Relaxed structures from a DFT study of HF adsorbed on GaN(0001), with NH2 on three in four of the top Ga atoms and NH3 on the rest

They can include metastable forms and reference structures, such as a clean host or a free molecule. Learned potentials proposed many of the starting structures, and made any amorphous part.

A slab (FGa48H37N60), relaxed in r2SCAN+rVV10 with the first 57 atoms held:
146
Lattice="11.0056 0 0 -5.5028 9.5311 0 0 0 29" pbc="T T F"
H 1.828 0.011 5
H -0.904 1.588 5
H 1.828 3.165 5
H 7.331 3.188 5
H 4.598 4.766 5
H 7.33 6.342 5
H 1.827 6.365 5
H -0.904 7.942 5
H 1.828 9.52 5
N 7.339 0.003 6.02
N 4.586 1.588 5.954
N 10.085 1.588 6.02
N 1.836 3.18 6.02
N 7.339 3.174 6.02
N -0.917 4.766 5.954
N 4.582 4.766 6.02
N -3.667 6.357 6.02
N 1.836 6.351 6.02
N -0.921 7.942 6.02
N 4.586 7.943 5.954
N -3.667 9.528 6.02
Ga 3.708 0.068 6.603
Ga 0.917 1.588 6.64
Ga 6.341 1.589 6.604
Ga 3.708 3.109 6.603
Ga -1.795 3.245 6.604
Ga 0.839 4.766 6.603
Ga 6.42 4.766 6.64
Ga -1.795 6.286 6.603
Ga 3.708 6.422 6.603
Ga 0.917 7.943 6.64
Ga 6.342 7.943 6.603
Ga 3.708 9.463 6.604
N 3.668 0 8.56
N 9.171 0 8.56
N 0.917 1.589 8.56
N 6.42 1.589 8.56
N -1.834 3.177 8.56
N 3.668 3.177 8.56
N 0.917 4.766 8.56
N 6.42 4.766 8.56
N -1.834 6.354 8.56
N 3.668 6.354 8.56
N -4.586 7.943 8.56
N 0.917 7.943 8.56
Ga 1.834 0 9.198
Ga 7.337 0 9.198
Ga -0.917 1.589 9.198
Ga 4.586 1.589 9.198
Ga 1.834 3.177 9.198
Ga 7.337 3.177 9.198
Ga -0.917 4.766 9.198
Ga 4.586 4.766 9.198
Ga -3.668 6.354 9.198
Ga 1.834 6.354 9.198
Ga -0.917 7.943 9.198
Ga 4.586 7.943 9.198
N 1.831 0.004 11.143
N -0.915 1.592 11.143
N 4.582 1.585 11.141
N 1.829 3.172 11.137
N 7.338 3.183 11.143
N -0.918 4.766 11.148
N 4.592 4.768 11.133
N -3.668 6.355 11.142
N 1.832 6.36 11.136
N -0.915 7.937 11.143
N 4.588 7.947 11.146
N 1.833 9.526 11.137
Ga 9.168 0.007 11.788
Ga 0.915 1.588 11.808
Ga 6.422 1.586 11.767
Ga -1.83 3.177 11.792
Ga 3.664 3.184 11.769
Ga 0.923 4.768 11.784
Ga 6.42 4.773 11.796
Ga -1.837 6.354 11.802
Ga 3.667 6.353 11.775
Ga -4.58 7.944 11.794
Ga 0.916 7.942 11.803
Ga -1.838 9.521 11.783
N 9.161 0.011 13.732
N 0.911 1.587 13.749
N 6.42 1.587 13.709
N 3.668 3.187 13.704
N 0.931 4.768 13.718
N 6.421 4.772 13.735
N 3.67 6.351 13.71
N -4.58 7.946 13.744
N 0.916 7.944 13.742
N -1.834 9.52 13.731
N 9.17 3.175 13.752
N -1.84 6.349 13.752
Ga 4.578 1.594 14.266
Ga 7.331 3.182 14.323
Ga -0.902 4.764 14.343
Ga 4.579 7.943 14.295
Ga 1.838 0.008 14.402
Ga -0.914 1.583 14.424
Ga 1.838 3.179 14.386
Ga 4.582 4.768 14.384
Ga 1.844 6.357 14.394
Ga 7.329 6.354 14.431
Ga -0.914 7.932 14.406
Ga 1.825 9.527 14.394
N 1.984 0.143 16.305
N 7.211 0.133 16.307
N 10.104 1.459 16.334
N 4.517 1.62 16.265
N 7.126 3.079 16.278
N 1.776 3.185 16.293
N 4.658 4.654 16.294
N -0.662 4.783 16.288
N 7.122 6.377 16.317
N 1.979 6.475 16.3
N -0.838 7.766 16.304
N 4.487 7.937 16.281
H 3.635 1.165 16.549
H 7.085 2.088 16.539
H 6.206 3.481 16.491
H 0.162 4.185 16.494
H -0.412 5.746 16.524
H 3.584 7.478 16.535
H 5.339 1.128 16.635
H 1.865 2.217 16.601
H 4.512 2.603 16.574
H 5.442 5.257 16.569
H 1.113 6.917 16.615
H 5.268 7.386 16.646
H 4.527 8.912 16.613
H 8.125 0.362 16.693
H -0.082 1.941 16.692
H 2.581 3.647 16.7
H 3.857 5.097 16.733
H 1.942 5.556 16.732
H -3.699 7.291 16.711
H -1.67 7.343 16.704
H 1.5 8.759 16.714
H -2.936 8.949 16.705
H 1.106 0.154 16.813
H 9.343 1.976 16.767
H 7.611 5.697 16.907
H -0.612 8.582 16.858
H 7.778 3.6 16.986
H -1.45 4.537 16.96
F 8.459 4.351 17.94

A slab (FGa48H37N60), relaxed in r2SCAN+rVV10 with the first 57 atoms held:
146
Lattice="11.0056 0 0 -5.5028 9.5311 0 0 0 29" pbc="T T F"
H 1.828 0.011 5
H -0.904 1.588 5
H 1.828 3.165 5
H 7.331 3.188 5
H 4.598 4.766 5
H 7.33 6.342 5
H 1.827 6.365 5
H -0.904 7.942 5
H 1.828 9.52 5
N 7.339 0.003 6.02
N 4.586 1.588 5.954
N 10.085 1.588 6.02
N 1.836 3.18 6.02
N 7.339 3.174 6.02
N -0.917 4.766 5.954
N 4.582 4.766 6.02
N -3.667 6.357 6.02
N 1.836 6.351 6.02
N -0.921 7.942 6.02
N 4.586 7.943 5.954
N -3.667 9.528 6.02
Ga 3.708 0.068 6.603
Ga 0.917 1.588 6.64
Ga 6.341 1.589 6.604
Ga 3.708 3.109 6.603
Ga -1.795 3.245 6.604
Ga 0.839 4.766 6.603
Ga 6.42 4.766 6.64
Ga -1.795 6.286 6.603
Ga 3.708 6.422 6.603
Ga 0.917 7.943 6.64
Ga 6.342 7.943 6.603
Ga 3.708 9.463 6.604
N 3.668 0 8.56
N 9.171 0 8.56
N 0.917 1.589 8.56
N 6.42 1.589 8.56
N -1.834 3.177 8.56
N 3.668 3.177 8.56
N 0.917 4.766 8.56
N 6.42 4.766 8.56
N -1.834 6.354 8.56
N 3.668 6.354 8.56
N -4.586 7.943 8.56
N 0.917 7.943 8.56
Ga 1.834 0 9.198
Ga 7.337 0 9.198
Ga -0.917 1.589 9.198
Ga 4.586 1.589 9.198
Ga 1.834 3.177 9.198
Ga 7.337 3.177 9.198
Ga -0.917 4.766 9.198
Ga 4.586 4.766 9.198
Ga -3.668 6.354 9.198
Ga 1.834 6.354 9.198
Ga -0.917 7.943 9.198
Ga 4.586 7.943 9.198
N 1.837 0.006 11.142
N 7.334 0.001 11.136
N -0.911 1.584 11.138
N 4.585 1.592 11.145
N 1.828 3.176 11.14
N 7.336 3.179 11.141
N -0.919 4.76 11.146
N 4.592 4.764 11.137
N 1.831 6.358 11.135
N 7.333 6.352 11.14
N -0.916 7.942 11.147
N 4.589 7.944 11.145
Ga 3.668 0.006 11.786
Ga 9.166 0.003 11.783
Ga 0.917 1.589 11.808
Ga 6.422 1.591 11.792
Ga 3.662 3.184 11.785
Ga 9.169 3.162 11.79
Ga 0.92 4.769 11.786
Ga 6.421 4.763 11.804
Ga -1.84 6.348 11.776
Ga 3.667 6.348 11.773
Ga -4.576 7.947 11.786
Ga 0.926 7.947 11.79
N 3.678 0.008 13.745
N 0.923 1.586 13.744
N 6.424 1.591 13.733
N 9.174 3.15 13.731
N 3.656 3.19 13.722
N 0.916 4.779 13.733
N 6.425 4.769 13.742
N -1.842 6.347 13.73
N 3.657 6.347 13.709
N -4.571 7.954 13.735
N 0.926 7.951 13.729
N 3.658 9.526 13.722
Ga 4.599 1.615 14.327
Ga -0.924 4.749 14.298
Ga -0.907 7.947 14.3
Ga 4.582 7.934 14.268
Ga 1.848 0.013 14.42
Ga 7.342 0.01 14.421
Ga 10.1 1.558 14.412
Ga 1.824 3.183 14.398
Ga 7.338 3.181 14.414
Ga 4.587 4.77 14.392
Ga 1.833 6.362 14.394
Ga 7.323 6.355 14.399
N 7.393 0.147 16.295
N 1.989 0.16 16.306
N 10.168 1.287 16.301
N 4.447 1.813 16.282
N 7.464 3.25 16.314
N 1.623 3.252 16.303
N -0.966 4.51 16.288
N 4.589 4.702 16.298
N 1.921 6.414 16.301
N 7.196 6.413 16.304
N -0.892 7.711 16.256
N 4.616 7.893 16.259
H -0.1 7.081 16.402
H 3.471 1.57 16.485
H 4.577 2.822 16.505
H -1.842 3.964 16.496
H -0.087 3.983 16.51
H -1.746 7.203 16.485
H 5.443 7.353 16.543
H 1.719 2.293 16.639
H 7.441 2.275 16.627
H 3.774 5.212 16.636
H 5.386 5.247 16.623
H 3.777 7.414 16.6
H 4.679 8.884 16.565
H 9.256 1.46 16.71
H 6.631 3.67 16.717
H 2.392 3.751 16.742
H 1.701 7.299 16.745
H 1.125 0.151 16.832
H -0.195 1.924 16.758
H 1.548 5.648 16.847
H 7.552 5.631 16.839
H -3.584 7.287 16.763
H -2.792 9.214 16.829
H 2.672 9.27 16.783
H 6.571 0.017 16.884
H 4.97 1.199 16.932
H -0.98 5.343 16.862
H -0.721 8.534 17.03
F -0.425 9.407 17.947

A slab (FGa48H37N60), relaxed in r2SCAN+rVV10 with the first 57 atoms held:
146
Lattice="11.0056 0 0 -5.5028 9.5311 0 0 0 29" pbc="T T F"
H 1.828 0.011 5
H -0.904 1.588 5
H 1.828 3.165 5
H 7.331 3.188 5
H 4.598 4.766 5
H 7.33 6.342 5
H 1.827 6.365 5
H -0.904 7.942 5
H 1.828 9.52 5
N 7.339 0.003 6.02
N 4.586 1.588 5.954
N 10.085 1.588 6.02
N 1.836 3.18 6.02
N 7.339 3.174 6.02
N -0.917 4.766 5.954
N 4.582 4.766 6.02
N -3.667 6.357 6.02
N 1.836 6.351 6.02
N -0.921 7.942 6.02
N 4.586 7.943 5.954
N -3.667 9.528 6.02
Ga 3.708 0.068 6.603
Ga 0.917 1.588 6.64
Ga 6.341 1.589 6.604
Ga 3.708 3.109 6.603
Ga -1.795 3.245 6.604
Ga 0.839 4.766 6.603
Ga 6.42 4.766 6.64
Ga -1.795 6.286 6.603
Ga 3.708 6.422 6.603
Ga 0.917 7.943 6.64
Ga 6.342 7.943 6.603
Ga 3.708 9.463 6.604
N 3.668 0 8.56
N 9.171 0 8.56
N 0.917 1.589 8.56
N 6.42 1.589 8.56
N -1.834 3.177 8.56
N 3.668 3.177 8.56
N 0.917 4.766 8.56
N 6.42 4.766 8.56
N -1.834 6.354 8.56
N 3.668 6.354 8.56
N -4.586 7.943 8.56
N 0.917 7.943 8.56
Ga 1.834 0 9.198
Ga 7.337 0 9.198
Ga -0.917 1.589 9.198
Ga 4.586 1.589 9.198
Ga 1.834 3.177 9.198
Ga 7.337 3.177 9.198
Ga -0.917 4.766 9.198
Ga 4.586 4.766 9.198
Ga -3.668 6.354 9.198
Ga 1.834 6.354 9.198
Ga -0.917 7.943 9.198
Ga 4.586 7.943 9.198
N 1.836 0.003 11.149
N 7.332 -0.001 11.137
N -0.912 1.587 11.137
N 4.587 1.587 11.145
N 1.833 3.173 11.136
N 7.338 3.182 11.139
N -0.92 4.766 11.146
N 4.594 4.762 11.136
N 1.831 6.361 11.133
N 7.336 6.352 11.144
N -0.916 7.942 11.146
N 4.587 7.943 11.143
Ga 3.674 -0.001 11.793
Ga 9.165 0.004 11.78
Ga 0.915 1.592 11.796
Ga 6.426 1.593 11.789
Ga 3.668 3.179 11.783
Ga 9.172 3.169 11.785
Ga 0.923 4.768 11.775
Ga 6.423 4.764 11.806
Ga 3.666 6.346 11.772
Ga -1.837 6.357 11.794
Ga -4.584 7.94 11.785
Ga 0.918 7.946 11.802
N 9.161 0.003 13.718
N 0.914 1.594 13.741
N 6.427 1.599 13.728
N 3.666 3.181 13.72
N 9.18 3.16 13.729
N 0.928 4.767 13.707
N 6.427 4.768 13.745
N 3.662 6.341 13.705
N -1.84 6.353 13.749
N -4.587 7.946 13.741
N 0.914 7.947 13.739
N 3.675 -0.001 13.754
Ga 1.831 0.02 14.349
Ga 4.59 1.602 14.325
Ga -0.903 4.755 14.29
Ga 4.564 7.934 14.282
Ga 7.328 0.001 14.399
Ga 10.091 1.574 14.406
Ga 1.837 3.181 14.393
Ga 7.349 3.186 14.404
Ga 4.587 4.765 14.389
Ga 1.835 6.355 14.388
Ga 7.326 6.355 14.413
Ga -0.906 7.93 14.408
N 7.223 0.095 16.306
N 10.1 1.36 16.311
N 4.752 1.737 16.301
N 1.754 3.293 16.292
N 7.52 3.27 16.314
N -0.814 4.664 16.277
N 4.649 4.668 16.294
N 7.154 6.305 16.319
N 1.919 6.436 16.295
N -0.841 7.769 16.31
N 4.427 7.884 16.272
N -3.604 9.442 16.296
H -2.854 8.764 16.427
H 4.826 2.757 16.5
H 0.054 4.136 16.519
H 3.52 7.408 16.498
H 5.632 1.25 16.553
H -1.671 4.192 16.607
H 5.439 5.251 16.578
H 1.036 6.862 16.588
H 4.429 8.858 16.614
H -4.45 9.001 16.639
H 8.116 0.418 16.67
H 0.003 1.567 16.709
H 7.499 2.327 16.693
H 1.687 2.39 16.744
H 2.631 3.64 16.668
H 6.684 3.693 16.709
H 3.848 5.115 16.73
H 1.875 5.499 16.688
H 7.56 5.47 16.728
H -0.738 5.605 16.664
H 5.197 7.334 16.659
H 1.615 8.699 16.705
H 9.475 2.019 16.765
H -1.663 7.379 16.751
H 3.999 1.405 16.911
H -3.535 7.088 16.871
H -0.544 8.572 16.852
H 2.285 0.69 17.36
F 2.704 1.203 18.191

A slab (FGa48H37N60), relaxed in r2SCAN+rVV10 with the first 57 atoms held:
146
Lattice="11.0056 0 0 -5.5028 9.5311 0 0 0 29" pbc="T T F"
H 1.828 0.011 5
H -0.904 1.588 5
H 1.828 3.165 5
H 7.331 3.188 5
H 4.598 4.766 5
H 7.33 6.342 5
H 1.827 6.365 5
H -0.904 7.942 5
H 1.828 9.52 5
N 7.339 0.003 6.02
N 4.586 1.588 5.954
N 10.085 1.588 6.02
N 1.836 3.18 6.02
N 7.339 3.174 6.02
N -0.917 4.766 5.954
N 4.582 4.766 6.02
N -3.667 6.357 6.02
N 1.836 6.351 6.02
N -0.921 7.942 6.02
N 4.586 7.943 5.954
N -3.667 9.528 6.02
Ga 3.708 0.068 6.603
Ga 0.917 1.588 6.64
Ga 6.341 1.589 6.604
Ga 3.708 3.109 6.603
Ga -1.795 3.245 6.604
Ga 0.839 4.766 6.603
Ga 6.42 4.766 6.64
Ga -1.795 6.286 6.603
Ga 3.708 6.422 6.603
Ga 0.917 7.943 6.64
Ga 6.342 7.943 6.603
Ga 3.708 9.463 6.604
N 3.668 0 8.56
N 9.171 0 8.56
N 0.917 1.589 8.56
N 6.42 1.589 8.56
N -1.834 3.177 8.56
N 3.668 3.177 8.56
N 0.917 4.766 8.56
N 6.42 4.766 8.56
N -1.834 6.354 8.56
N 3.668 6.354 8.56
N -4.586 7.943 8.56
N 0.917 7.943 8.56
Ga 1.834 0 9.198
Ga 7.337 0 9.198
Ga -0.917 1.589 9.198
Ga 4.586 1.589 9.198
Ga 1.834 3.177 9.198
Ga 7.337 3.177 9.198
Ga -0.917 4.766 9.198
Ga 4.586 4.766 9.198
Ga -3.668 6.354 9.198
Ga 1.834 6.354 9.198
Ga -0.917 7.943 9.198
Ga 4.586 7.943 9.198
N 1.838 0.005 11.143
N 7.332 -0.001 11.143
N -0.911 1.59 11.137
N 4.586 1.588 11.148
N 1.831 3.173 11.136
N 7.334 3.179 11.143
N -0.922 4.766 11.146
N 4.593 4.764 11.137
N 7.336 6.35 11.143
N 1.83 6.359 11.133
N -0.918 7.943 11.142
N 4.591 7.942 11.142
Ga 9.173 0.004 11.767
Ga 0.919 1.589 11.803
Ga 6.419 1.593 11.791
Ga 3.664 3.182 11.784
Ga 9.168 3.171 11.788
Ga 0.92 4.766 11.775
Ga 6.422 4.764 11.808
Ga 3.665 6.348 11.77
Ga -1.838 6.359 11.794
Ga -4.575 7.945 11.784
Ga 0.911 7.94 11.795
Ga -1.832 9.53 11.802
N 9.173 0.002 13.709
N 0.917 1.587 13.742
N 3.661 3.189 13.718
N 9.168 3.164 13.732
N 0.92 4.77 13.71
N 6.425 4.762 13.749
N 3.661 6.35 13.705
N -1.84 6.358 13.744
N -4.575 7.949 13.731
N 0.911 7.942 13.735
N 3.677 -0.001 13.751
N 6.424 1.59 13.752
Ga 4.581 1.603 14.342
Ga -0.913 4.761 14.295
Ga 4.586 7.934 14.266
Ga 1.834 9.524 14.321
Ga 1.843 0.009 14.406
Ga -0.907 1.584 14.394
Ga 1.827 3.185 14.393
Ga 7.342 3.184 14.423
Ga 4.583 4.769 14.387
Ga 1.834 6.351 14.384
Ga 7.329 6.354 14.402
Ga -0.913 7.937 14.43
N 1.951 0.156 16.304
N 10.039 1.416 16.308
N 4.444 1.798 16.287
N 1.662 3.247 16.3
N 7.446 3.255 16.334
N -0.859 4.687 16.281
N 4.612 4.712 16.294
N 7.139 6.412 16.305
N 1.896 6.48 16.293
N -0.828 7.746 16.317
N 4.594 7.871 16.265
N 2.025 9.397 16.277
H 8.407 0.324 16.538
H 3.485 1.53 16.524
H 4.548 2.81 16.495
H -0.008 4.137 16.535
H 5.428 7.334 16.549
H 2.134 8.398 16.49
H 1.712 2.277 16.617
H -1.722 4.235 16.615
H 5.407 5.273 16.6
H -0.772 5.641 16.644
H 0.98 6.853 16.568
H 3.744 7.375 16.574
H 4.611 8.828 16.635
H -0.08 1.695 16.713
H 9.38 2.089 16.692
H 2.476 3.675 16.729
H 6.619 3.725 16.694
H 3.811 5.178 16.704
H 1.919 5.567 16.736
H -3.534 7.281 16.705
H -1.712 7.452 16.712
H -2.774 9.174 16.704
H 7.377 2.337 16.766
H 7.576 5.648 16.811
H -0.483 8.511 16.904
H -4.373 9.482 16.858
H 6.751 0.171 16.986
H 5.054 1.24 16.958
F 5.763 0.387 17.94

A slab (FGa48H37N60), relaxed in r2SCAN+rVV10 with the first 57 atoms held:
146
Lattice="11.0056 0 0 -5.5028 9.5311 0 0 0 29" pbc="T T F"
H 1.828 0.011 5
H -0.904 1.588 5
H 1.828 3.165 5
H 7.331 3.188 5
H 4.598 4.766 5
H 7.33 6.342 5
H 1.827 6.365 5
H -0.904 7.942 5
H 1.828 9.52 5
N 7.339 0.003 6.02
N 4.586 1.588 5.954
N 10.085 1.588 6.02
N 1.836 3.18 6.02
N 7.339 3.174 6.02
N -0.917 4.766 5.954
N 4.582 4.766 6.02
N -3.667 6.357 6.02
N 1.836 6.351 6.02
N -0.921 7.942 6.02
N 4.586 7.943 5.954
N -3.667 9.528 6.02
Ga 3.708 0.068 6.603
Ga 0.917 1.588 6.64
Ga 6.341 1.589 6.604
Ga 3.708 3.109 6.603
Ga -1.795 3.245 6.604
Ga 0.839 4.766 6.603
Ga 6.42 4.766 6.64
Ga -1.795 6.286 6.603
Ga 3.708 6.422 6.603
Ga 0.917 7.943 6.64
Ga 6.342 7.943 6.603
Ga 3.708 9.463 6.604
N 3.668 0 8.56
N 9.171 0 8.56
N 0.917 1.589 8.56
N 6.42 1.589 8.56
N -1.834 3.177 8.56
N 3.668 3.177 8.56
N 0.917 4.766 8.56
N 6.42 4.766 8.56
N -1.834 6.354 8.56
N 3.668 6.354 8.56
N -4.586 7.943 8.56
N 0.917 7.943 8.56
Ga 1.834 0 9.198
Ga 7.337 0 9.198
Ga -0.917 1.589 9.198
Ga 4.586 1.589 9.198
Ga 1.834 3.177 9.198
Ga 7.337 3.177 9.198
Ga -0.917 4.766 9.198
Ga 4.586 4.766 9.198
Ga -3.668 6.354 9.198
Ga 1.834 6.354 9.198
Ga -0.917 7.943 9.198
Ga 4.586 7.943 9.198
N -0.913 1.585 11.143
N 4.588 1.584 11.146
N 1.832 3.171 11.133
N 7.333 3.181 11.137
N -0.919 4.77 11.142
N 4.591 4.764 11.136
N 1.832 6.362 11.137
N 7.331 6.355 11.143
N -0.913 7.944 11.143
N 4.586 7.943 11.148
N -3.668 9.53 11.142
N 1.835 9.528 11.143
Ga 0.923 1.584 11.795
Ga 6.427 1.588 11.788
Ga 3.668 3.179 11.775
Ga 9.167 3.177 11.767
Ga 0.925 4.766 11.77
Ga 6.419 4.767 11.803
Ga 3.667 6.348 11.784
Ga -1.842 6.362 11.784
Ga -4.585 7.945 11.802
Ga 0.918 7.945 11.808
Ga -1.836 9.526 11.794
Ga 3.665 9.528 11.791
N 0.922 1.584 13.735
N 6.434 1.591 13.732
N 3.664 3.177 13.71
N 9.169 3.177 13.709
N 0.925 4.761 13.705
N 6.421 4.766 13.742
N 3.663 6.341 13.718
N -1.845 6.359 13.731
N 0.919 7.948 13.749
N -1.834 9.524 13.744
N 9.169 0.002 13.752
N -4.588 7.95 13.751
Ga -0.91 1.591 14.322
Ga 4.589 1.593 14.295
Ga -0.909 4.769 14.266
Ga 4.576 7.931 14.341
Ga 1.837 0.007 14.43
Ga 7.329 0 14.424
Ga 1.838 3.179 14.384
Ga 7.337 3.187 14.395
Ga 4.583 4.755 14.394
Ga 1.834 6.349 14.387
Ga 7.325 6.357 14.406
Ga -0.912 7.935 14.402
N 7.216 0.05 16.335
N 1.964 0.176 16.316
N 4.628 1.677 16.281
N -0.895 1.819 16.277
N 1.697 3.168 16.293
N 7.513 3.219 16.308
N 4.616 4.58 16.3
N -0.856 4.805 16.265
N 1.871 6.401 16.294
N 7.145 6.374 16.304
N -0.865 7.739 16.305
N 4.477 7.712 16.287
H -0.085 2.413 16.491
H 9.274 2.351 16.541
H 4.68 2.689 16.535
H 5.19 7.017 16.522
H 3.549 7.294 16.495
H 5.451 1.156 16.615
H 3.759 1.276 16.646
H 1.83 2.188 16.569
H -1.692 4.34 16.636
H 0 4.317 16.572
H 5.431 5.109 16.615
H -0.808 5.796 16.55
H 0.987 6.807 16.601
H 7.26 2.311 16.692
H 2.478 3.642 16.735
H 6.828 3.846 16.715
H 3.838 5.072 16.731
H 1.869 5.473 16.702
H -3.799 7.302 16.707
H -1.784 7.596 16.706
H 1.725 8.629 16.692
H -2.839 9.091 16.709
H 8.043 0.453 16.768
H -0.418 8.497 16.811
H 1.13 0.088 16.906
H -3.275 5.76 16.855
H 10.235 0.993 16.985
H 4.656 8.519 16.958
F 10.545 0.029 17.94

A slab (FGa48H37N60), relaxed in r2SCAN+rVV10 with the first 57 atoms held:
146
Lattice="11.0056 0 0 -5.5028 9.5311 0 0 0 29" pbc="T T F"
H 1.828 0.011 5
H -0.904 1.588 5
H 1.828 3.165 5
H 7.331 3.188 5
H 4.598 4.766 5
H 7.33 6.342 5
H 1.827 6.365 5
H -0.904 7.942 5
H 1.828 9.52 5
N 7.339 0.003 6.02
N 4.586 1.588 5.954
N 10.085 1.588 6.02
N 1.836 3.18 6.02
N 7.339 3.174 6.02
N -0.917 4.766 5.954
N 4.582 4.766 6.02
N -3.667 6.357 6.02
N 1.836 6.351 6.02
N -0.921 7.942 6.02
N 4.586 7.943 5.954
N -3.667 9.528 6.02
Ga 3.708 0.068 6.603
Ga 0.917 1.588 6.64
Ga 6.341 1.589 6.604
Ga 3.708 3.109 6.603
Ga -1.795 3.245 6.604
Ga 0.839 4.766 6.603
Ga 6.42 4.766 6.64
Ga -1.795 6.286 6.603
Ga 3.708 6.422 6.603
Ga 0.917 7.943 6.64
Ga 6.342 7.943 6.603
Ga 3.708 9.463 6.604
N 3.668 0 8.56
N 9.171 0 8.56
N 0.917 1.589 8.56
N 6.42 1.589 8.56
N -1.834 3.177 8.56
N 3.668 3.177 8.56
N 0.917 4.766 8.56
N 6.42 4.766 8.56
N -1.834 6.354 8.56
N 3.668 6.354 8.56
N -4.586 7.943 8.56
N 0.917 7.943 8.56
Ga 1.834 0 9.198
Ga 7.337 0 9.198
Ga -0.917 1.589 9.198
Ga 4.586 1.589 9.198
Ga 1.834 3.177 9.198
Ga 7.337 3.177 9.198
Ga -0.917 4.766 9.198
Ga 4.586 4.766 9.198
Ga -3.668 6.354 9.198
Ga 1.834 6.354 9.198
Ga -0.917 7.943 9.198
Ga 4.586 7.943 9.198
N 1.828 0.004 11.136
N -0.917 1.587 11.143
N 4.588 1.593 11.141
N 1.828 3.175 11.137
N 7.338 3.181 11.144
N -0.917 4.763 11.148
N 4.594 4.768 11.137
N 7.339 6.348 11.141
N 1.832 6.356 11.136
N -0.914 7.941 11.142
N 4.586 7.941 11.146
N 1.833 9.529 11.142
Ga 3.662 0.003 11.766
Ga 9.17 0.001 11.788
Ga 0.914 1.59 11.801
Ga 6.425 1.592 11.784
Ga 3.662 3.187 11.774
Ga 9.172 3.172 11.799
Ga 0.92 4.768 11.791
Ga 6.422 4.766 11.809
Ga 3.665 6.348 11.784
Ga -1.835 6.351 11.788
Ga -4.579 7.938 11.781
Ga 0.922 7.941 11.794
N 3.659 0.008 13.705
N 0.913 1.587 13.738
N 6.421 1.593 13.734
N -1.829 3.169 13.747
N 3.659 3.192 13.71
N 0.926 4.771 13.729
N 6.425 4.766 13.75
N 3.659 6.344 13.724
N -1.828 6.358 13.742
N -4.574 7.934 13.72
N 0.919 7.944 13.736
N 3.662 9.522 13.739
Ga 4.575 1.603 14.275
Ga -0.904 4.77 14.345
Ga 4.593 7.926 14.292
Ga -0.92 7.952 14.325
Ga 1.826 0 14.387
Ga 7.329 0.002 14.388
Ga 10.094 1.572 14.408
Ga 1.828 3.175 14.389
Ga 7.344 3.183 14.405
Ga 4.589 4.765 14.391
Ga -3.664 6.353 14.423
Ga 1.83 6.36 14.413
N 1.905 0.038 16.301
N 7.114 0.022 16.29
N 10.14 1.314 16.301
N 4.475 1.731 16.272
N 1.692 3.177 16.294
N 7.422 3.286 16.304
N -0.858 4.617 16.297
N 4.588 4.624 16.304
N 7.252 6.349 16.328
N 1.933 6.439 16.321
N 4.644 7.822 16.281
N -0.93 8.239 16.259
H -0.071 8.796 16.433
H 4.481 2.752 16.502
H -0.018 4.046 16.509
H 5.488 7.279 16.55
H -1.731 8.826 16.497
H 1.02 0.456 16.598
H 3.597 1.292 16.584
H -1.71 4.122 16.57
H 7.366 5.37 16.604
H 3.781 7.355 16.6
H 7.316 0.92 16.711
H 9.233 1.071 16.678
H 5.262 1.263 16.714
H 1.709 2.229 16.656
H 2.482 3.629 16.743
H 5.41 5.092 16.678
H 3.813 5.157 16.691
H 1.805 5.51 16.715
H 1.162 6.944 16.75
H -3.659 8.627 16.679
H 4.718 8.775 16.651
H 8.036 2.633 16.771
H 6.55 3.329 16.816
H -2.963 6.79 16.791
H 2.095 8.835 16.817
H -0.494 2.076 16.856
H -0.816 5.462 16.957
H -0.903 7.429 17.016
F -0.824 6.498 17.991
